Relaxed structures from a DFT study of Sn on Ge's site next to interstitial F in Ge (Fd-3m); at the measured lattice

They can include metastable forms, forms that only their symmetry keeps from distorting, and reference structures, such as a clean host or a free molecule. Many lattices were held, and may come from another functional. Learned potentials proposed many of the starting structures, and made any amorphous part.

A supercell with the defect (1 F, 215 Ge and 1 Sn atoms, charge -1), relaxed in r2SCAN:
217
Lattice="-16.9712 0.0001 0 -0.0001 16.9732 0 0 0 -16.9735" pbc="T T T"
Ge -16.263 0.705 -16.264
Ge -10.612 0.703 -16.263
Ge -4.951 0.706 -16.265
Ge -13.436 3.535 -16.264
Ge -7.794 3.521 -16.27
Ge -2.124 3.531 -16.259
Ge -16.271 6.373 -16.274
Ge -10.609 6.364 -16.265
Ge -13.434 9.195 -16.256
Ge -7.784 9.191 -16.259
Ge -16.252 12.035 -16.27
Ge -10.609 12.024 -16.264
Ge -4.942 12.016 -16.274
Ge -13.427 14.86 -16.264
Ge -7.779 14.851 -16.264
Ge -2.12 14.854 -16.256
Ge -4.996 6.319 -16.221
Ge -2.045 9.271 -16.144
Ge -12.02 2.123 -14.851
Ge -6.364 2.123 -14.852
Ge -14.855 4.958 -14.859
Ge -9.192 4.951 -14.852
Ge -6.357 13.432 -14.858
Ge -9.191 16.267 -14.851
Ge -0.708 2.119 -14.849
Ge -3.548 4.936 -14.837
Ge -12.018 7.781 -14.848
Ge -6.38 7.767 -14.837
Ge -0.676 7.784 -14.805
Ge -14.846 10.622 -14.849
Ge -9.196 10.608 -14.849
Ge -3.531 10.639 -14.805
Ge -12.021 13.44 -14.85
Ge -0.694 13.442 -14.849
Ge -14.848 16.267 -14.85
Ge -3.534 16.27 -14.848
Ge -13.436 0.708 -13.436
Ge -7.779 0.707 -13.437
Ge -2.121 0.705 -13.43
Ge -16.265 3.537 -13.438
Ge -10.607 3.536 -13.437
Ge -4.946 3.521 -13.422
Ge -13.436 6.363 -13.437
Ge -7.794 6.368 -13.422
Ge -2.124 6.357 -13.432
Ge -16.235 9.195 -13.41
Ge -10.61 9.194 -13.43
Ge -4.958 9.191 -13.432
Ge -13.432 12.023 -13.431
Ge -7.778 12.022 -13.438
Ge -2.121 12.052 -13.41
Ge -16.264 14.856 -13.431
Ge -10.607 14.851 -13.436
Ge -4.952 14.851 -13.436
Ge -14.848 2.124 -12.025
Ge -9.192 2.123 -12.024
Ge -3.536 2.111 -12.012
Ge -12.02 4.95 -12.024
Ge -0.708 4.948 -12.02
Ge -6.364 4.951 -12.024
Ge -14.832 7.781 -12.007
Ge -9.204 7.779 -12.012
Ge -3.535 7.78 -12.021
Ge -12.019 10.612 -12.02
Ge -6.367 10.608 -12.02
Ge -0.703 10.612 -12.019
Ge -14.849 13.438 -12.022
Ge -9.191 13.438 -12.024
Ge -3.534 13.455 -12.007
Ge -12.021 16.267 -12.023
Ge -6.365 16.267 -12.024
Ge -0.704 16.269 -12.02
Ge -16.262 0.707 -10.608
Ge -10.608 0.707 -10.608
Ge -4.953 0.703 -10.604
Ge -13.436 3.535 -10.609
Ge -7.779 3.536 -10.608
Ge -2.121 3.529 -10.606
Ge -16.263 6.363 -10.606
Ge -10.612 6.362 -10.604
Ge -4.952 6.364 -10.607
Ge -13.426 9.196 -10.598
Ge -7.786 9.194 -10.606
Ge -2.121 9.194 -10.605
Ge -16.263 12.024 -10.603
Ge -10.608 12.025 -10.608
Ge -4.952 12.024 -10.606
Ge -13.436 14.851 -10.607
Ge -7.78 14.851 -10.609
Ge -2.12 14.862 -10.599
Ge -12.021 2.122 -9.195
Ge -6.365 2.123 -9.195
Ge -0.704 2.118 -9.196
Ge -14.847 4.949 -9.195
Ge -9.191 4.95 -9.195
Ge -3.534 4.947 -9.197
Ge -12.018 7.778 -9.197
Ge -6.368 7.781 -9.197
Ge -0.705 7.779 -9.193
Ge -14.847 10.609 -9.194
Ge -9.196 10.612 -9.196
Ge -3.536 10.611 -9.193
Ge -12.022 13.438 -9.193
Ge -6.366 13.44 -9.195
Ge -0.707 13.441 -9.194
Ge -14.849 16.265 -9.193
Ge -9.193 16.267 -9.195
Ge -3.538 16.27 -9.198
Ge -13.436 0.705 -7.779
Ge -7.78 0.708 -7.779
Ge -2.12 0.697 -7.79
Ge -16.264 3.53 -7.783
Ge -10.607 3.535 -7.779
Ge -4.952 3.535 -7.779
Ge -13.427 6.363 -7.788
Ge -7.779 6.363 -7.779
Ge -2.12 6.355 -7.782
Ge -16.258 9.191 -7.779
Ge -10.617 9.195 -7.79
Ge -4.96 9.195 -7.782
Ge -13.439 12.023 -7.776
Ge -7.785 12.023 -7.784
Ge -2.124 12.029 -7.78
Ge -16.264 14.848 -7.776
Ge -10.609 14.851 -7.779
Ge -4.952 14.86 -7.788
Ge -14.849 2.12 -6.366
Ge -9.191 2.123 -6.366
Ge -3.534 2.106 -6.383
Ge -12.02 4.948 -6.367
Ge -0.694 4.947 -6.37
Ge -6.357 4.957 -6.36
Ge -14.837 7.769 -6.378
Ge -9.208 7.781 -6.383
Ge -3.533 7.782 -6.382
Ge -12.022 10.608 -6.368
Ge -6.367 10.622 -6.37
Ge -0.71 10.605 -6.376
Ge -14.856 13.431 -6.359
Ge -9.194 13.438 -6.366
Ge -3.545 13.45 -6.378
Ge -12.022 16.265 -6.366
Ge -6.366 16.267 -6.367
Ge -0.707 16.266 -6.368
Ge -16.263 0.702 -4.952
Ge -10.608 0.707 -4.953
Ge -4.952 0.705 -4.952
Ge -13.432 3.53 -4.951
Ge -7.778 3.537 -4.95
Ge -2.12 3.509 -4.98
Ge -16.252 6.369 -4.963
Ge -10.609 6.363 -4.952
Ge -13.436 9.191 -4.957
Ge -7.806 9.195 -4.98
Ge -2.125 9.19 -4.968
Ge -10.613 12.024 -4.952
Ge -4.947 12.035 -4.963
Ge -13.439 14.848 -4.951
Ge -7.785 14.855 -4.951
Ge -2.124 14.852 -4.957
Ge -4.942 6.373 -4.944
Ge -16.273 12.014 -4.942
Ge -3.531 4.904 -3.567
Ge -6.411 7.784 -3.567
Ge -12.019 2.118 -3.539
Ge -6.367 2.119 -3.536
Ge -0.703 2.118 -3.54
Ge -14.846 4.948 -3.549
Ge -9.196 4.948 -3.536
Ge -12.022 7.779 -3.539
Ge -0.695 7.781 -3.549
Ge -14.839 10.605 -3.533
Ge -9.197 10.612 -3.54
Ge -3.535 10.621 -3.549
Ge -12.022 13.441 -3.536
Ge -6.367 13.442 -3.55
Ge -0.711 13.448 -3.533
Ge -14.847 16.266 -3.536
Ge -9.196 16.269 -3.539
Ge -3.536 16.265 -3.539
Ge -2.045 6.243 -2.199
Ge -5.072 9.27 -2.198
Ge -13.425 0.697 -2.123
Ge -7.786 0.705 -2.122
Ge -2.121 0.704 -2.122
Ge -16.235 3.509 -2.123
Ge -10.61 3.529 -2.122
Ge -4.958 3.531 -2.119
Ge -13.434 6.355 -2.123
Ge -7.784 6.357 -2.119
Ge -16.246 9.19 -2.118
Ge -10.61 9.194 -2.122
F -2.14 9.175 -2.103
Ge -13.436 12.029 -2.119
Ge -2.125 12.04 -2.118
Ge -7.806 12.052 -2.123
Ge -16.258 14.851 -2.119
Ge -10.617 14.861 -2.123
Ge -4.96 14.854 -2.123
Sn -3.484 7.831 -0.759
Ge -14.832 2.106 -0.709
Ge -9.204 2.111 -0.707
Ge -3.535 2.12 -0.708
Ge -12.018 4.947 -0.709
Ge -6.38 4.935 -0.695
Ge -0.676 4.904 -0.712
Ge -14.833 7.782 -0.71
Ge -9.194 7.78 -0.708
Ge -12.022 10.611 -0.707
Ge -6.41 10.639 -0.712
Ge -0.695 10.621 -0.709
Ge -14.837 13.45 -0.697
Ge -9.208 13.455 -0.709
Ge -3.533 13.454 -0.71
Ge -12.018 16.269 -0.706
Ge -6.368 16.27 -0.709
Ge -0.705 16.265 -0.707
